Relaxed surfaces of Sr3NiNb2O9 (P-3c1)

Miller indices refer to the conventional cell with roughly a = 5.7 Å, c = 13.8 Å. A slab's termination, or an adsorbate's site, needn't be the most stable one. Unless it was free, the lattice is the bulk crystal's, which may come from another functional.

A (11-22) slab (16 Nb, 8 Ni, 72 O and 24 Sr atoms), relaxed in r2SCAN with the first 48 atoms held:
120
Lattice="9.7792 0 0 0 14.8821 0 0 0 26.9305" pbc="T T F"
O 1.049 5.813 11.395
O 5.498 5.795 11.44
O 6.548 10.677 11.478
Sr 6.519 3.176 11.728
Sr 1.63 10.617 11.728
O 1.658 3.043 11.948
O 2.654 7.995 12.047
O 7.125 7.995 12.047
Ni 0 4.228 12.159
Ni 4.89 11.669 12.159
O 2.654 0.462 12.271
O 7.125 0.462 12.271
O 8.121 5.413 12.37
Sr 3.26 5.28 12.591
Sr 8.149 12.721 12.591
O 3.232 12.661 12.841
O 8.73 2.643 12.924
O 4.281 2.662 12.879
Nb 6.519 6.26 12.992
Nb 1.63 13.701 12.992
O 8.73 10.006 13.114
O 0 0.064 13.241
O 4.281 9.988 13.159
Sr 0 7.413 13.465
Sr 4.89 14.854 13.465
O 4.89 7.321 13.689
O 0.609 12.28 13.771
O 5.939 12.261 13.817
Nb 8.149 1.126 13.938
Nb 3.26 8.567 13.938
O 5.939 4.742 14.007
O 0.609 4.724 14.052
O 1.658 9.606 14.09
Sr 1.63 2.105 14.34
Sr 6.519 9.546 14.34
O 6.548 1.972 14.56
O 2.235 6.924 14.659
O 7.544 6.924 14.659
Ni 4.89 3.157 14.771
Ni 0 10.598 14.771
O 2.235 14.273 14.883
O 7.544 14.273 14.883
O 3.232 4.342 14.982
Sr 8.149 4.209 15.203
Sr 3.26 11.651 15.203
O 3.84 1.572 15.536
O 9.17 1.591 15.491
O 8.121 11.59 15.453
O 9.262 3.428 7.563
O 3.928 12.424 8.174
O 4.619 9.769 8.391
Sr 9.776 9.381 8.534
O 1.263 11.493 8.592
O 6.068 14.214 8.617
Nb 8.024 3.331 8.841
Nb 3.189 10.875 8.792
O 0.565 6.853 8.866
O 6.636 4.627 9.034
Sr 6.217 11.738 9.117
Sr 1.566 4.173 9.192
O 7.591 8.898 9.523
O 7.568 1.68 9.631
O 2.177 9.092 9.562
Ni 4.871 5.237 9.705
O 3.314 6.398 9.743
Ni 0.06 12.624 9.688
O 2.179 1.497 9.768
Sr 3.364 14.094 9.866
Sr 8.241 6.506 10.121
O 9.118 3.87 10.236
O 8.328 13.827 10.21
Nb 6.56 14.756 10.249
O 3.833 3.748 10.275
Nb 1.715 7.306 10.309
O 9.115 11.052 10.48
O 3.716 11.167 10.571
O 4.93 1.078 10.669
Sr 4.85 8.645 10.698
Sr 0.038 1.033 10.946
O 0.017 8.391 11.083
O 5.608 13.3 11.093
O 1.139 13.356 11.116
Nb 3.265 2.16 11.239
Nb 8.11 9.593 11.299
Nb 6.559 12.674 15.632
Nb 1.625 5.225 15.691
O 3.75 8.911 15.815
O 9.061 8.968 15.838
O 4.872 13.876 15.848
Sr 4.852 6.352 15.985
Sr 0.04 13.623 16.232
O 9.738 6.307 16.262
O 1.174 11.101 16.359
O 5.554 11.215 16.451
Nb 3.175 0.079 16.622
O 5.551 3.515 16.694
O 1.057 3.637 16.656
Nb 8.109 7.511 16.682
O 6.341 8.441 16.721
Sr 6.427 0.879 16.809
Sr 1.525 8.173 17.065
O 1.575 0.987 17.187
Ni 0.018 2.149 17.226
O 2.711 5.889 17.162
Ni 4.829 9.643 17.243
O 7.101 5.705 17.3
O 2.713 13.175 17.368
O 7.078 13.369 17.407
Sr 3.324 3.212 17.738
Sr 8.451 10.529 17.814
O 8.033 2.758 17.896
O 4.324 0.533 18.064
Nb 6.645 4.054 18.09
Nb 1.7 11.393 18.138
O 8.601 8.053 18.314
O 3.626 10.774 18.338
Sr 4.893 12.886 18.396
O 0.27 12.498 18.539
O 0.961 9.844 18.757
O 5.407 3.957 19.368

A (0001) slab (8 Nb, 4 Ni, 36 O and 12 Sr atoms), relaxed in r2SCAN:
60
Lattice="5.646 0 0 0 9.7792 0 0 0 29.1695" pbc="T T F"
Ni 5.548 0.121 8.281
O 3.805 0.43 8.643
O 1.169 1.308 8.764
Sr 0.003 3.502 8.911
O 4.193 5.979 8.911
O 0.337 8.242 8.926
O 3.226 3.224 8.967
O 1.338 5.575 9.01
Sr 2.805 7.976 9.038
Nb 2.804 1.675 9.815
Nb 0.012 6.54 9.85
Sr 2.824 4.905 11.037
O 4.407 2.125 11.072
O 1.556 2.638 11.113
O 5.395 4.866 11.11
O 2.558 9.749 11.095
O 1.52 7.152 11.234
O 4.348 7.568 11.176
Sr 0.023 9.746 11.403
Nb 5.632 3.258 12.355
Nb 2.831 8.158 12.412
O 4.104 3.821 13.338
Sr 2.804 1.639 13.445
O 0.252 1.676 13.429
O 1.247 4.267 13.368
Sr 0.017 6.515 13.436
O 3.096 6.574 13.449
O 4.085 9.222 13.43
O 1.328 8.775 13.46
Ni 2.821 4.874 14.534
Ni 0.002 0.013 14.64
Sr 0.02 3.249 15.728
O 2.572 3.211 15.744
O 4.384 5.445 15.744
O 1.495 5.892 15.713
O 5.373 8.092 15.725
Sr 2.806 8.151 15.738
O 1.577 0.62 15.805
O 4.366 1.067 15.837
Nb 2.838 1.63 16.819
Nb 5.638 6.508 16.763
Sr 2.8 4.92 17.77
O 1.304 7.514 17.939
O 4.122 7.098 17.999
O 3.076 0.022 18.065
O 1.268 2.249 18.061
O 4.063 2.763 18.102
O 0.266 4.918 18.079
Sr 0 9.761 18.136
Nb 2.812 8.126 19.324
Nb 0.019 3.213 19.36
Sr 0.019 6.691 20.136
O 5.244 1.663 20.207
O 2.486 6.424 20.247
O 1.485 9.091 20.164
Sr 2.82 1.385 20.264
O 4.277 8.688 20.264
O 1.655 3.579 20.41
O 4.665 4.457 20.53
Ni 2.922 4.766 20.893

A (10-11) slab (24 Nb, 12 Ni, 108 O and 36 Sr atoms), relaxed in r2SCAN with the first 68 atoms held:
180
Lattice="11.292 0 0 2.823 14.6119 0 0 0 29.0255" pbc="T T F"
Nb 2.823 0.601 11.957
Nb 8.469 0.601 11.957
O 7.179 13.835 12.11
O 12.825 13.835 12.11
O 3.065 6.459 12.308
Sr 5.646 6.459 12.308
O 8.711 6.459 12.308
Sr 11.292 6.459 12.308
O 4.356 13.695 12.505
O 10.002 13.695 12.505
Nb 2.823 12.318 12.658
Nb 8.469 12.318 12.658
O 6.955 11.163 12.865
O 12.601 11.163 12.865
Sr 2.823 3.742 13.072
Sr 8.469 3.742 13.072
O 5.392 3.769 13.112
O 11.038 3.769 13.112
O 4.083 11.016 13.28
O 9.729 11.016 13.28
Ni 5.646 9.703 13.46
Ni 11.292 9.703 13.46
O 7.209 8.391 13.64
O 12.855 8.391 13.64
O 3.077 1.025 13.807
O 8.723 1.025 13.807
Sr 5.646 1.053 13.847
Sr 11.292 1.053 13.847
O 4.337 8.244 14.055
O 9.983 8.244 14.055
Nb 2.823 7.089 14.261
Nb 8.469 7.089 14.261
O 1.29 5.711 14.414
O 6.936 5.711 14.414
O 2.581 12.947 14.612
Sr 5.646 12.947 14.612
O 8.227 12.947 14.612
Sr 11.292 12.947 14.612
O 4.113 5.571 14.809
O 9.759 5.571 14.809
Nb 5.646 4.194 14.962
Nb 11.292 4.194 14.962
O 1.514 3.039 15.168
O 7.16 3.039 15.168
Sr 2.823 10.23 15.376
Sr 8.469 10.23 15.376
O 5.9 10.257 15.416
O 11.546 10.257 15.416
O 4.386 2.892 15.583
O 10.032 2.892 15.583
Ni 2.823 1.579 15.763
Ni 8.469 1.579 15.763
O 1.26 0.267 15.944
O 6.906 0.267 15.944
O 2.569 7.513 16.111
O 8.215 7.513 16.111
Sr 5.646 7.541 16.151
Sr 11.292 7.541 16.151
O 4.132 0.12 16.359
O 9.778 0.12 16.359
Nb 2.823 13.577 16.565
Nb 8.469 13.577 16.565
O 4.356 12.199 16.718
O 10.002 12.199 16.718
Sr 2.823 4.823 16.915
O 5.888 4.823 16.915
Sr 8.469 4.823 16.915
O 11.534 4.823 16.915
O 3.081 0.761 7.428
O 8.727 0.762 7.428
O 5.856 7.714 7.838
O 11.501 7.713 7.838
Sr 2.717 7.995 7.939
Sr 8.364 7.994 7.939
O 3.919 12.946 8.083
O 9.566 12.946 8.083
Nb 5.546 13.801 8.247
Nb 11.192 13.801 8.246
O 2.665 5.381 8.476
O 8.312 5.381 8.476
Sr 5.724 5.245 8.696
Sr 11.371 5.244 8.696
O 6.95 12.679 8.69
O 12.596 12.679 8.69
O 4.277 9.977 8.889
O 9.923 9.977 8.89
Ni 2.837 11.414 8.907
Ni 8.484 11.414 8.907
Sr 2.736 2.711 9.105
O 5.923 2.674 9.144
Sr 8.381 2.711 9.105
O 11.57 2.674 9.144
O 7.186 9.85 9.265
O 12.831 9.85 9.265
Nb 5.604 8.734 9.443
Nb 11.25 8.734 9.444
Sr 5.589 0.285 9.917
Sr 11.235 0.287 9.916
O 4.095 7.353 9.885
O 9.741 7.353 9.886
O 5.294 14.518 9.991
O 10.94 14.518 9.991
O 6.999 7.209 10.205
O 12.645 7.209 10.205
Nb 2.833 5.831 10.375
Nb 8.479 5.831 10.375
O 4.334 4.668 10.635
O 9.98 4.668 10.635
Sr 5.653 11.708 10.838
Sr 11.299 11.708 10.838
O 3.088 11.833 10.817
O 8.735 11.833 10.817
O 1.543 4.533 10.947
O 7.189 4.533 10.947
Ni 5.648 3.201 11.09
Ni 11.294 3.201 11.09
O 4.038 1.873 11.243
O 9.684 1.873 11.243
O 5.429 9.209 11.395
O 11.075 9.209 11.396
Sr 2.808 9.123 11.499
Sr 8.454 9.123 11.499
O 1.295 1.718 11.732
O 6.941 1.718 11.732
O 7.16 12.076 17.146
O 12.806 12.076 17.146
Nb 5.631 10.697 17.221
Nb 11.277 10.697 17.221
O 4.134 9.544 17.473
O 9.78 9.544 17.473
O 2.543 2.204 17.678
O 8.189 2.204 17.678
Sr 5.594 2.161 17.75
Sr 11.24 2.161 17.75
O 6.883 9.455 17.924
O 12.529 9.455 17.924
Ni 2.8 8.097 18.086
Ni 8.446 8.097 18.086
O 4.274 6.634 18.248
O 9.92 6.634 18.248
O 3.098 14.008 18.397
O 8.744 14.007 18.397
Sr 5.659 14.083 18.411
Sr 11.305 14.083 18.411
O 1.412 6.699 18.542
O 7.058 6.699 18.542
Nb 5.647 5.461 18.975
Nb 11.293 5.461 18.975
O 4.246 3.989 19.135
O 9.892 3.989 19.135
O 5.289 11.381 19.238
O 10.935 11.38 19.238
Sr 2.755 11.064 19.269
Sr 8.401 11.064 19.269
Nb 2.761 2.525 19.49
Nb 8.407 2.525 19.49
O 1.556 4.137 19.528
O 7.202 4.137 19.528
O 4.209 1.299 19.736
O 9.855 1.299 19.736
O 1.448 1.324 20.042
O 7.094 1.324 20.042
O 3.052 8.668 20.028
O 8.698 8.668 20.028
Sr 5.549 8.673 20.057
Sr 11.195 8.673 20.057
Ni 2.819 14.537 20.274
Ni 8.465 14.537 20.274
Sr 2.874 6.293 20.48
Sr 8.52 6.293 20.48
O 7.017 13.146 20.533
O 12.663 13.146 20.533
O 5.413 6.214 20.682
O 11.059 6.214 20.682
Nb 5.55 12.109 20.989
Nb 11.196 12.109 20.989
O 3.991 13.079 21.107
O 9.637 13.079 21.107
O 5.812 10.529 21.825
O 11.458 10.529 21.825

A (11-20) slab (16 Nb, 8 Ni, 72 O and 24 Sr atoms), relaxed in r2SCAN with the first 48 atoms held:
120
Lattice="9.7792 0 0 0 13.7695 0 0 0 26.8975" pbc="T T F"
O 0 3.442 11.795
O 3.232 8.061 11.783
O 6.548 12.593 11.783
Ni 4.89 0 12.037
Sr 8.149 1.137 12.037
Nb 1.63 2.196 12.037
Sr 4.89 3.442 12.037
Nb 8.149 4.689 12.037
Sr 1.63 5.747 12.037
Ni 4.89 6.885 12.037
Sr 8.149 8.022 12.037
Nb 1.63 9.08 12.037
Sr 4.89 10.327 12.037
Nb 8.149 11.574 12.037
Sr 1.63 12.632 12.037
O 3.232 1.176 12.292
O 6.548 5.708 12.292
O 0 10.327 12.279
O 0.609 1.176 13.297
O 5.939 1.176 13.346
O 3.84 5.708 13.346
O 9.17 5.708 13.297
O 2.654 10.327 13.328
O 7.125 10.327 13.328
O 2.235 3.442 13.57
O 7.544 3.442 13.57
O 1.049 8.061 13.551
O 5.498 8.061 13.6
O 4.281 12.593 13.6
O 8.73 12.593 13.551
O 4.89 3.442 14.618
O 8.121 8.061 14.606
O 1.658 12.593 14.606
Ni 0 0 14.86
Sr 3.26 1.137 14.86
Nb 6.519 2.196 14.86
Sr 0 3.442 14.86
Nb 3.26 4.689 14.86
Sr 6.519 5.747 14.86
Ni 0 6.885 14.86
Sr 3.26 8.022 14.86
Nb 6.519 9.08 14.86
Sr 0 10.327 14.86
Nb 3.26 11.574 14.86
Sr 6.519 12.632 14.86
O 8.121 1.176 15.115
O 1.658 5.708 15.115
O 4.89 10.327 15.102
O 5.905 1.17 7.852
O 3.874 5.715 7.852
O 5.618 8.002 8.049
O 4.161 12.652 8.049
O 2.229 3.209 8.225
O 7.55 3.675 8.225
Sr 3.521 1.279 8.957
Sr 6.258 5.606 8.957
O 8.276 8.288 8.956
O 1.503 12.366 8.956
Nb 6.605 2.302 9.08
Nb 3.174 4.582 9.08
Sr 0 3.442 9.234
O 4.89 3.442 9.236
Sr 3.389 7.745 9.254
Nb 6.491 9.002 9.267
O 4.89 10.327 9.339
Nb 3.288 11.652 9.267
Sr 6.39 12.909 9.254
O 8.282 1.11 9.383
O 1.497 5.775 9.383
Ni 9.706 6.892 9.42
Sr 0 10.327 9.433
Ni 0.073 13.763 9.42
O 2.258 10.138 10.314
O 7.521 10.516 10.314
O 1.172 1.142 10.458
O 5.597 1.101 10.5
O 8.607 5.743 10.458
O 4.182 5.784 10.5
O 0.567 8.089 10.767
O 5.989 8.116 10.798
O 3.791 12.539 10.798
O 9.212 12.565 10.767
O 7.22 3.331 10.93
O 2.559 3.554 10.93
O 2.331 10.216 15.967
O 7.448 10.439 15.967
O 1.099 1.231 16.1
O 5.457 1.205 16.131
O 4.322 5.68 16.131
O 8.68 5.654 16.1
O 0.708 7.985 16.397
O 6.061 8.027 16.439
O 3.718 12.627 16.439
O 9.072 12.669 16.397
O 7.148 3.253 16.583
O 2.631 3.631 16.583
Ni 4.816 0.007 17.478
Sr 4.89 3.442 17.464
Ni 4.963 6.877 17.478
O 3.392 7.994 17.514
O 6.387 12.66 17.514
Sr 8.279 0.86 17.644
Nb 1.601 2.117 17.63
O 0 3.442 17.559
Nb 8.178 4.768 17.63
Sr 1.5 6.025 17.644
O 0 10.327 17.661
Sr 4.89 10.327 17.664
Nb 1.716 9.187 17.817
Nb 8.064 11.467 17.817
O 3.387 1.404 17.942
O 6.392 5.481 17.942
Sr 8.41 8.164 17.939
Sr 1.369 12.49 17.939
O 7.119 10.094 18.673
O 2.66 10.56 18.673
O 0.729 1.117 18.849
O 9.05 5.768 18.849
O 1.015 8.055 19.046
O 8.764 12.6 19.046

A (12-32) slab (24 Nb, 12 Ni, 108 O and 36 Sr atoms), relaxed in r2SCAN with the first 74 atoms held:
180
Lattice="14.8821 0 0 4.284 14.3105 0 0 0 27.4237" pbc="T T F"
Sr 10.673 6.829 11.627
O 13.388 7.608 11.56
Sr 5.374 13.984 11.627
O 17.542 13.174 11.697
O 12.875 14.148 11.818
Ni 3.213 2.379 11.927
Ni 12.796 9.535 11.927
O 10.192 13.337 11.85
O 12.717 4.922 12.036
O 15.4 5.732 12.003
Sr 5.336 5.085 12.227
O 8.05 5.896 12.157
Sr 14.919 12.24 12.227
O 12.204 11.462 12.293
O 4.841 11.6 12.423
O 7.611 12.421 12.357
Nb 12.686 0.658 12.548
Nb 7.387 7.813 12.548
O 10.044 3.972 12.584
O 7.377 3.169 12.666
Sr 14.91 3.333 12.819
O 2.718 4.177 12.776
Sr 9.611 10.488 12.819
O 6.921 9.644 12.863
O 17.144 10.652 12.972
Nb 2.252 6.008 13.091
O 14.478 9.849 13.055
Nb 11.835 13.164 13.091
O 4.798 2.221 13.215
O 2.028 1.401 13.282
O 12.317 2.359 13.345
Sr 9.602 1.581 13.412
Sr 4.303 8.736 13.412
O 16.471 7.926 13.482
O 9.121 8.089 13.635
O 11.804 8.899 13.603
Ni 11.725 4.286 13.712
Ni 6.426 11.442 13.712
O 14.329 0.484 13.788
O 15.93 13.984 13.82
O 6.979 0.647 13.941
Sr 13.848 6.992 14.012
Sr 8.549 14.147 14.012
O 11.133 6.213 14.078
O 6.54 7.172 14.142
O 3.77 6.352 14.208
Nb 6.316 2.564 14.333
Nb 15.899 9.72 14.333
O 13.257 13.035 14.369
O 10.59 12.232 14.451
O 5.85 4.396 14.648
Sr 8.54 5.24 14.604
Sr 18.123 12.395 14.604
O 5.931 13.239 14.561
O 13.407 4.6 14.84
O 16.073 5.403 14.757
Nb 1.181 0.76 14.876
Nb 10.764 7.915 14.876
O 8.011 11.283 15
O 5.241 10.463 15.067
O 15.53 11.422 15.13
Sr 3.232 3.488 15.197
Sr 12.815 10.643 15.197
O 15.4 2.677 15.267
O 8.05 2.841 15.42
O 10.733 3.651 15.388
Ni 5.355 6.193 15.497
Ni 14.938 13.349 15.497
O 14.859 8.736 15.605
O 17.542 9.546 15.573
O 10.192 9.709 15.726
Sr 12.777 1.744 15.797
Sr 7.478 8.899 15.797
O 10.062 0.965 15.863
O 14.684 10.318 7.613
O 0.929 2.916 7.964
O 3.523 3.898 8.077
O 5.935 2.558 8.488
O 9.542 7.75 8.468
Sr 13.211 8.384 8.518
O 11.194 10.095 8.458
Sr 2.863 1.462 8.655
O 13.032 1.897 8.766
Ni 10.548 6.229 8.768
Nb 5.069 4.061 9.014
O 5.085 6.123 9.127
Nb 14.766 11.251 9.133
O 0.538 0.455 9.25
Nb 14.82 2.26 9.328
O 9.77 13.751 9.328
Sr 17.486 13.879 9.301
O 12.247 6.256 9.409
O 14.055 13.008 9.364
Sr 7.472 6.592 9.483
O 15.016 6.908 9.497
Nb 9.893 9.386 9.548
Sr 1.831 4.863 9.578
O 6.985 12.773 9.649
O 4.146 11.865 9.75
Sr 11.521 12.23 9.821
O 14.233 4.164 9.991
O 9.651 5.098 9.959
O 16.342 11.165 10.143
O 13.717 10.186 10.209
O 9.128 11.029 10.182
Ni 9.586 0.487 10.303
O 6.952 4.368 10.258
Ni 4.325 7.495 10.269
O 9.02 2.303 10.521
Sr 11.803 3.158 10.483
O 1.564 2.625 10.623
Sr 6.505 10.634 10.608
Nb 8.48 13.224 10.603
O 4.395 3.452 10.653
Nb 13.817 5.907 10.718
Sr 6.228 1.545 10.789
O 8.39 8.449 10.822
O 11.075 9.108 10.932
O 3.701 9.34 10.922
O 3.696 0.683 11.018
Sr 15.977 8.494 11.128
O 11.25 0.674 11.193
O 13.885 1.542 11.29
Nb 8.585 4.015 11.276
Nb 3.376 11.246 11.263
O 3.025 6.644 11.397
O 5.845 7.51 11.428
O 2.746 1.018 15.964
O 5.519 1.927 16.028
Nb 9.493 11.662 16.122
Nb 14.837 4.491 16.174
O 9.496 7.149 16.164
O 12.186 7.886 16.243
Sr 7.544 0.132 16.3
O 4.888 7.922 16.414
O 0.144 0.086 16.514
O 9.154 13.512 16.496
Sr 2.289 6.901 16.657
O 16.589 13.871 16.663
Nb 9.739 2.635 16.769
O 4.244 5.054 16.79
Nb 4.291 9.663 16.79
Sr 6.251 12.393 16.763
O 6.992 6.12 16.857
O 14.464 6.268 16.946
Sr 11.766 5.158 17.138
Ni 13.874 8.043 17.108
Ni 4.202 1.086 17.171
O 1.667 4.231 17.193
O 3.732 11.741 17.151
O 13.972 12.661 17.167
O 11.322 11.717 17.308
O 13.843 3.467 17.372
O 9.154 4.477 17.424
Sr 16.129 10.611 17.601
Sr 6.768 3.624 17.683
O 8.6 11.058 17.704
O 8.433 1.685 17.922
O 11.189 2.389 17.901
O 5.85 10.168 17.884
Sr 10.611 8.852 18.024
Nb 17.883 13.357 17.959
Sr 0.858 1.945 18.06
Nb 8.651 6.267 18.082
O 3.063 9.1 18.074
O 13.556 9.855 18.059
O 3.336 2.331 18.334
Nb 12.929 11.658 18.298
Nb 3.494 4.365 18.387
O 8.217 8.29 18.375
O 10.446 6.604 18.644
Ni 7.485 9.899 18.629
Sr 10.473 0.19 18.774
Sr 5.497 6.811 18.798
O 2.873 5.975 18.999
O 16.532 12.592 18.979
O 14.389 0.205 19.114
O 5.098 4.379 19.268
O 7.625 5.804 19.485
O 13.068 12.587 19.802

A (01-12) slab (16 Nb, 8 Ni, 72 O and 24 Sr atoms), relaxed in r2SCAN with the first 58 atoms held:
120
Lattice="5.646 0 0 0 16.8888 0 0 0 31.346" pbc="T T F"
O 1.533 4.393 11.857
O 1.29 12.837 11.857
Sr 2.823 1.92 12.357
O 0.254 1.969 12.357
Sr 0 10.365 12.357
O 2.569 10.413 12.357
O 1.26 7.887 12.864
O 1.563 16.331 12.864
Nb 0 3.727 13.073
Nb 2.823 12.171 13.073
O 4.132 8.142 13.223
O 4.337 16.587 13.223
Sr 2.823 5.687 13.68
O 5.404 5.687 13.68
Sr 0 14.132 13.68
O 3.065 14.132 13.68
O 4.132 3.232 14.136
O 4.337 11.677 14.136
Nb 0 7.647 14.287
Nb 2.823 16.092 14.287
O 1.26 3.487 14.495
O 1.563 11.932 14.495
Sr 0 1.009 15.003
O 2.569 0.961 15.002
O 0.254 9.406 15.002
Sr 2.823 9.454 15.003
O 1.533 6.981 15.502
O 1.29 15.426 15.502
Ni 2.823 2.881 15.673
Ni 0 11.325 15.673
O 4.356 7.224 15.844
O 4.113 15.669 15.844
Sr 0 4.752 16.343
O 3.077 4.8 16.344
Sr 2.823 13.196 16.343
O 5.392 13.244 16.344
O 4.386 2.274 16.851
O 4.083 10.718 16.851
Nb 2.823 6.558 17.059
Nb 0 15.003 17.059
O 1.514 2.529 17.21
O 1.309 10.973 17.21
O 0.242 0.074 17.666
Sr 2.823 0.074 17.666
Sr 0 8.518 17.666
O 2.581 8.518 17.666
O 1.309 6.063 18.123
O 1.514 14.508 18.123
Nb 0 2.034 18.273
Nb 2.823 10.479 18.273
O 4.083 6.318 18.482
O 4.386 14.763 18.482
Sr 2.823 3.841 18.989
O 5.392 3.793 18.989
O 3.077 12.237 18.989
Sr 0 12.285 18.989
O 4.113 1.368 19.489
O 4.356 9.813 19.489
O 4.329 10.247 7.893
O 2.523 16.294 7.907
O 4.534 1.34 8.145
Ni 2.903 14.536 8.168
Sr 2.785 7.244 8.288
O 5.225 7.599 8.414
Sr 0.076 16.045 8.563
O 4.395 13.746 8.852
O 4.133 5.01 8.969
Nb 5.434 9.329 9.01
Nb 2.997 0.959 9.136
O 1.364 5.245 9.203
O 1.562 13.754 9.196
O 1.709 9.132 9.319
Sr 0.03 3.086 9.58
Sr 2.823 11.276 9.611
O 2.623 2.75 9.731
O 0.231 11.344 9.904
O 1.279 0.462 10.081
Nb 2.843 4.814 10.25
Nb 0.012 13.202 10.286
O 3.976 0.313 10.56
O 4.463 9.095 10.624
Sr 5.611 6.527 10.872
O 3.025 6.636 10.932
O 5.503 14.994 11.055
Sr 2.822 14.998 11.194
O 4.357 4.143 11.544
O 4.075 12.673 11.489
Ni 0.043 0.037 11.683
Ni 2.879 8.476 11.719
Ni 0.056 5.729 19.627
Ni 2.866 14.169 19.663
O 1.534 10.062 19.802
O 1.252 1.532 19.857
Sr 5.645 16.096 20.152
O 2.68 16.101 20.291
O 0.201 7.569 20.414
Sr 2.788 7.679 20.474
O 1.641 5.11 20.722
O 1.152 13.892 20.786
Nb 2.835 1.004 21.06
Nb 0.02 9.392 21.096
O 4.101 13.743 21.265
O 3.054 2.861 21.442
O 5.446 11.456 21.615
Sr 0 2.929 21.735
Sr 2.853 11.12 21.765
O 4.532 5.073 22.028
O 4.385 0.452 22.15
O 4.187 8.961 22.144
Nb 0.174 13.247 22.21
Nb 2.612 4.876 22.337
O 1.31 9.196 22.377
O 1.572 0.46 22.494
Sr 2.899 15.049 22.783
O 2.402 6.607 22.931
Sr 5.608 6.962 23.059
O 1.711 12.866 23.201
Ni 0.08 16.558 23.178
O 5.346 14.801 23.439
O 1.507 3.959 23.453

A (12-32) slab (24 Nb, 12 Ni, 108 O and 36 Sr atoms), relaxed in r2SCAN with the first 74 atoms held:
180
Lattice="14.8821 0 0 4.284 14.3105 0 0 0 27.5881" pbc="T T F"
O 13.388 7.608 11.643
Sr 10.673 6.829 11.709
Sr 5.374 13.984 11.709
O 17.542 13.174 11.78
O 10.192 13.337 11.933
O 12.875 14.148 11.901
Ni 3.213 2.379 12.009
Ni 12.796 9.535 12.009
O 12.717 4.922 12.118
O 15.4 5.732 12.086
O 8.05 5.896 12.239
Sr 5.336 5.085 12.309
Sr 14.919 12.24 12.309
O 12.204 11.462 12.376
O 7.611 12.421 12.439
O 4.841 11.6 12.506
Nb 12.686 0.658 12.63
Nb 7.387 7.813 12.63
O 7.377 3.169 12.749
O 10.044 3.972 12.666
Sr 14.91 3.333 12.902
O 2.718 4.177 12.858
O 6.921 9.644 12.945
Sr 9.611 10.488 12.902
O 14.478 9.849 13.137
O 17.144 10.652 13.055
Nb 2.252 6.008 13.173
Nb 11.835 13.164 13.173
O 4.798 2.221 13.298
O 2.028 1.401 13.364
O 12.317 2.359 13.428
Sr 9.602 1.581 13.494
Sr 4.303 8.736 13.494
O 16.471 7.926 13.564
O 9.121 8.089 13.718
O 11.804 8.899 13.685
Ni 11.725 4.286 13.794
Ni 6.426 11.442 13.794
O 14.329 0.484 13.871
O 15.93 13.984 13.903
O 6.979 0.647 14.024
Sr 13.848 6.992 14.094
Sr 8.549 14.147 14.094
O 11.133 6.213 14.161
O 6.54 7.172 14.224
O 3.77 6.352 14.29
Nb 6.316 2.564 14.415
Nb 15.899 9.72 14.415
O 10.59 12.232 14.533
O 13.257 13.035 14.451
O 5.931 13.239 14.643
O 5.85 4.396 14.73
Sr 8.54 5.24 14.687
Sr 18.123 12.395 14.687
O 16.073 5.403 14.84
O 13.407 4.6 14.922
Nb 1.181 0.76 14.958
Nb 10.764 7.915 14.958
O 5.241 10.463 15.149
O 8.011 11.283 15.083
O 15.53 11.422 15.213
O 15.4 2.677 15.349
Sr 3.232 3.488 15.279
Sr 12.815 10.643 15.279
O 8.05 2.841 15.502
O 10.733 3.651 15.47
Ni 5.355 6.193 15.579
Ni 14.938 13.349 15.579
O 14.859 8.736 15.688
O 17.542 9.546 15.656
O 10.192 9.709 15.809
O 10.062 0.965 15.945
Sr 12.777 1.744 15.879
Sr 7.478 8.899 15.879
O 14.478 10.268 7.726
O 16.284 12.4 7.904
O 1.018 2.988 8.106
O 3.65 3.903 8.134
O 11.064 10.067 8.43
O 9.515 7.708 8.608
Sr 2.925 1.516 8.703
Sr 13.229 8.533 8.738
O 13.147 1.927 8.843
O 5.736 2.205 8.799
Ni 10.593 6.211 8.848
Nb 15.123 11.48 8.899
Nb 5.139 3.925 9.161
Sr 17.626 13.851 9.193
O 0.703 0.484 9.333
O 5.073 6.034 9.325
Nb 14.903 2.269 9.445
O 12.267 6.196 9.495
Sr 7.458 6.559 9.584
O 15.051 6.877 9.605
Nb 9.853 9.375 9.597
O 14.042 12.989 9.585
Sr 1.901 4.892 9.653
O 7.161 12.576 9.664
O 4.254 11.87 9.883
O 9.643 5.104 10.045
Sr 11.952 11.831 9.98
O 14.305 4.139 10.14
O 6.979 4.285 10.266
O 13.771 10.246 10.347
O 9.344 11.185 10.313
Ni 9.625 0.438 10.378
Ni 4.328 7.478 10.367
O 16.383 11.025 10.377
O 9.035 2.288 10.622
Sr 11.884 3.148 10.55
Sr 6.245 10.445 10.629
O 1.667 2.612 10.738
O 4.373 3.473 10.789
Nb 13.845 5.912 10.791
O 3.892 0.545 10.902
O 8.308 8.577 10.863
O 11.076 9.086 10.93
Nb 8.436 12.98 10.879
O 3.813 9.357 11.016
Sr 6.297 1.551 11.126
Sr 15.84 8.633 11.184
O 11.244 0.753 11.324
Nb 8.641 3.988 11.343
Nb 18.173 11.264 11.3
O 13.952 1.527 11.396
O 3.065 6.647 11.526
O 5.854 7.518 11.521
O 2.727 1 16.07
O 5.482 1.931 16.067
O 9.414 7.177 16.223
Nb 9.581 11.657 16.243
Nb 14.798 4.529 16.265
O 12.157 7.817 16.318
Sr 7.667 0 16.414
Sr 2.228 6.913 16.549
O 9.031 13.506 16.566
O 4.478 14.296 16.605
Nb 4.369 9.912 16.682
O 4.242 5.06 16.823
O 4.624 8.066 16.833
O 16.651 13.833 16.774
Nb 9.721 2.619 16.851
O 6.887 6.19 16.907
Sr 6.581 12.647 16.907
O 14.434 6.286 16.996
Ni 4.21 1.121 17.247
Sr 11.732 5.136 17.237
Ni 13.833 8.101 17.193
O 11.312 11.902 17.177
O 13.913 12.639 17.233
O 1.645 4.295 17.302
O 9.09 4.506 17.395
O 3.51 11.566 17.351
O 13.852 3.457 17.455
Sr 15.719 11.063 17.621
Sr 6.729 3.61 17.823
O 8.579 11.047 17.766
O 5.825 10.353 17.887
O 8.397 1.722 17.995
O 11.172 2.441 17.978
O 13.575 9.895 17.971
Sr 0.907 1.986 18.109
Nb 8.618 6.244 18.11
Nb 17.934 13.385 18.108
Sr 10.548 8.857 18.22
O 3.377 2.441 18.329
Nb 3.448 4.512 18.429
O 8.019 8.243 18.53
O 10.368 6.557 18.727
Ni 7.443 9.915 18.686
Nb 12.596 11.481 18.676
Sr 10.362 0.079 18.835
O 2.921 6.229 18.906
Sr 5.567 6.841 18.946
O 14.53 0.216 19.202
O 16.61 12.74 19.196
O 5.002 4.472 19.387
O 7.604 5.65 19.482
O 11.364 10.586 19.623
O 13.282 12.652 19.853
